Relaxed structures from a DFT study of Tc on Ge's site in Ge (Fd-3m); at the measured lattice

They can include metastable forms, forms that only their symmetry keeps from distorting, and reference structures, such as a clean host or a free molecule. Many lattices were held, and may come from another functional. Learned potentials proposed many of the starting structures, and made any amorphous part.

A supercell with the defect (215 Ge and 1 Tc atoms, charge -1), relaxed in r2SCAN:
216
Lattice="-16.9712 0.0001 0 -0.0001 16.9732 0 0 0 -16.9735" pbc="T T T"
Ge -16.267 0.703 -16.267
Ge -10.606 0.709 -16.266
Ge -4.949 0.706 -16.265
Ge -13.438 3.536 -16.265
Ge -7.779 3.535 -16.267
Ge -2.119 3.54 -16.268
Ge -16.264 6.375 -16.262
Ge -10.608 6.366 -16.266
Ge -4.95 6.365 -16.271
Ge -13.443 9.192 -16.264
Ge -7.775 9.196 -16.268
Ge -2.075 9.24 -16.312
Ge -16.302 11.985 -16.305
Ge -10.611 12.02 -16.268
Ge -4.94 12.022 -16.262
Ge -7.778 14.849 -16.265
Ge -2.124 14.844 -16.264
Ge -13.433 14.854 -16.271
Ge -12.021 2.123 -14.853
Ge -6.363 2.123 -14.853
Ge -0.706 2.123 -14.855
Ge -14.853 4.955 -14.855
Ge -9.192 4.952 -14.853
Ge -3.534 4.955 -14.853
Ge -12.023 7.783 -14.855
Ge -6.36 7.781 -14.853
Ge -0.721 7.787 -14.86
Ge -14.857 10.617 -14.861
Ge -9.191 10.609 -14.855
Ge -3.528 10.594 -14.86
Ge -12.024 13.437 -14.853
Ge -6.36 13.434 -14.855
Ge -0.698 13.43 -14.861
Ge -14.851 16.263 -14.853
Ge -9.192 16.266 -14.853
Ge -3.532 16.264 -14.855
Ge -13.438 0.705 -13.438
Ge -7.778 0.706 -13.438
Ge -2.122 0.706 -13.438
Ge -16.265 3.537 -13.438
Ge -10.608 3.536 -13.438
Ge -4.949 3.537 -13.439
Ge -13.438 6.366 -13.438
Ge -7.778 6.366 -13.439
Ge -2.117 6.365 -13.437
Ge -16.264 9.189 -13.447
Ge -10.608 9.193 -13.438
Ge -4.95 9.198 -13.437
Ge -13.438 12.018 -13.436
Ge -7.778 12.022 -13.438
Ge -2.126 12.022 -13.447
Ge -16.269 14.85 -13.436
Ge -10.609 14.849 -13.438
Ge -4.949 14.849 -13.438
Ge -14.85 2.123 -12.025
Ge -9.192 2.123 -12.024
Ge -3.534 2.123 -12.025
Ge -12.022 4.953 -12.025
Ge -6.362 4.952 -12.025
Ge -0.708 4.951 -12.023
Ge -14.853 7.783 -12.027
Ge -9.192 7.781 -12.025
Ge -3.534 7.781 -12.027
Ge -12.019 10.608 -12.024
Ge -6.364 10.608 -12.023
Ge -0.706 10.61 -12.035
Ge -14.85 13.437 -12.025
Ge -9.191 13.437 -12.024
Ge -3.532 13.434 -12.027
Ge -12.022 16.266 -12.024
Ge -6.362 16.265 -12.025
Ge -0.707 16.268 -12.024
Ge -16.264 0.707 -10.607
Ge -10.608 0.706 -10.608
Ge -4.95 0.706 -10.609
Ge -13.436 3.536 -10.608
Ge -7.778 3.536 -10.609
Ge -2.121 3.535 -10.608
Ge -16.265 6.365 -10.609
Ge -10.608 6.365 -10.609
Ge -4.949 6.366 -10.61
Ge -13.437 9.193 -10.609
Ge -7.779 9.194 -10.608
Ge -2.12 9.196 -10.613
Ge -16.268 12.019 -10.611
Ge -10.607 12.023 -10.607
Ge -4.95 12.022 -10.609
Ge -13.437 14.85 -10.608
Ge -2.123 14.85 -10.609
Ge -7.779 14.851 -10.608
Ge -12.021 2.122 -9.194
Ge -6.363 2.123 -9.195
Ge -0.708 2.124 -9.196
Ge -14.85 4.952 -9.195
Ge -9.192 4.952 -9.195
Ge -3.534 4.952 -9.195
Ge -12.021 7.78 -9.195
Ge -6.363 7.781 -9.195
Ge -0.706 7.782 -9.195
Ge -14.85 10.609 -9.194
Ge -9.191 10.608 -9.196
Ge -3.533 10.609 -9.195
Ge -12.022 13.437 -9.194
Ge -6.363 13.437 -9.195
Ge -0.707 13.436 -9.195
Ge -14.85 16.266 -9.194
Ge -9.193 16.266 -9.194
Ge -3.535 16.266 -9.195
Ge -13.437 0.705 -7.778
Ge -7.779 0.706 -7.779
Ge -2.121 0.709 -7.781
Ge -16.264 3.534 -7.779
Ge -10.608 3.536 -7.779
Ge -4.95 3.536 -7.779
Ge -13.438 6.366 -7.777
Ge -7.778 6.365 -7.779
Ge -2.122 6.366 -7.779
Ge -16.267 9.195 -7.776
Ge -10.606 9.194 -7.781
Ge -4.949 9.193 -7.779
Ge -13.437 12.022 -7.777
Ge -7.78 12.023 -7.779
Ge -2.12 12.02 -7.776
Ge -16.265 14.85 -7.778
Ge -4.949 14.849 -7.777
Ge -10.609 14.85 -7.778
Ge -14.85 2.122 -6.365
Ge -9.192 2.122 -6.365
Ge -3.535 2.122 -6.365
Ge -12.021 4.952 -6.365
Ge -6.362 4.953 -6.364
Ge -0.707 4.951 -6.367
Ge -14.85 7.781 -6.362
Ge -9.192 7.78 -6.365
Ge -3.532 7.783 -6.363
Ge -12.017 10.608 -6.369
Ge -6.364 10.608 -6.368
Ge -0.706 10.61 -6.357
Ge -14.853 13.434 -6.361
Ge -9.193 13.437 -6.364
Ge -3.534 13.436 -6.362
Ge -12.023 16.265 -6.364
Ge -6.363 16.266 -6.365
Ge -0.708 16.27 -6.369
Ge -13.433 9.198 -4.953
Ge -2.117 14.854 -4.953
Ge -16.265 0.705 -4.949
Ge -10.609 0.706 -4.949
Ge -4.949 0.705 -4.948
Ge -13.438 3.536 -4.949
Ge -7.779 3.536 -4.95
Ge -2.122 3.536 -4.949
Ge -16.269 6.364 -4.948
Ge -10.61 6.366 -4.948
Ge -4.949 6.366 -4.948
Ge -7.778 9.193 -4.949
Ge -2.124 9.191 -4.943
Ge -16.263 12.024 -4.94
Ge -10.609 12.022 -4.949
Ge -4.951 12.017 -4.949
Ge -13.438 14.849 -4.948
Ge -7.778 14.85 -4.949
Ge -12.022 2.122 -3.536
Ge -6.362 2.123 -3.536
Ge -0.706 2.122 -3.536
Ge -14.85 4.953 -3.536
Ge -9.192 4.952 -3.536
Ge -3.532 4.955 -3.533
Ge -12.025 7.781 -3.535
Ge -6.36 7.783 -3.533
Ge -0.698 7.788 -3.529
Ge -14.854 10.595 -3.532
Ge -9.192 10.609 -3.536
Ge -3.527 10.617 -3.529
Ge -12.025 13.434 -3.533
Ge -6.362 13.437 -3.536
Ge -0.721 13.433 -3.532
Ge -14.853 16.262 -3.533
Ge -9.193 16.265 -3.536
Ge -3.534 16.263 -3.535
Ge -13.438 0.705 -2.121
Ge -7.78 0.707 -2.122
Ge -2.12 0.703 -2.119
Ge -16.268 3.538 -2.118
Ge -10.607 3.535 -2.122
Ge -4.949 3.537 -2.121
Ge -13.438 6.364 -2.117
Ge -7.778 6.365 -2.121
Ge -2.126 6.375 -2.122
Ge -16.303 9.233 -2.083
Ge -10.611 9.195 -2.119
Ge -4.94 9.189 -2.121
Ge -13.446 12.024 -2.123
Ge -7.776 12.019 -2.118
Ge -2.082 11.985 -2.084
Ge -16.263 14.841 -2.123
Ge -10.609 14.85 -2.121
Ge -4.951 14.849 -2.117
Ge -14.851 2.122 -0.708
Ge -9.191 2.124 -0.707
Ge -3.533 2.123 -0.708
Ge -12.019 4.952 -0.707
Ge -6.364 4.95 -0.707
Ge -0.706 4.962 -0.709
Ge -14.857 7.789 -0.716
Ge -9.191 7.782 -0.708
Ge -3.527 7.787 -0.693
Ge -12.03 10.61 -0.709
Ge -6.352 10.61 -0.708
Tc -0.701 10.616 -0.714
Ge -14.854 13.433 -0.694
Ge -9.192 13.436 -0.708
Ge -3.527 13.43 -0.716
Ge -12.017 16.27 -0.707
Ge -6.364 16.268 -0.707
Ge -0.706 16.258 -0.709
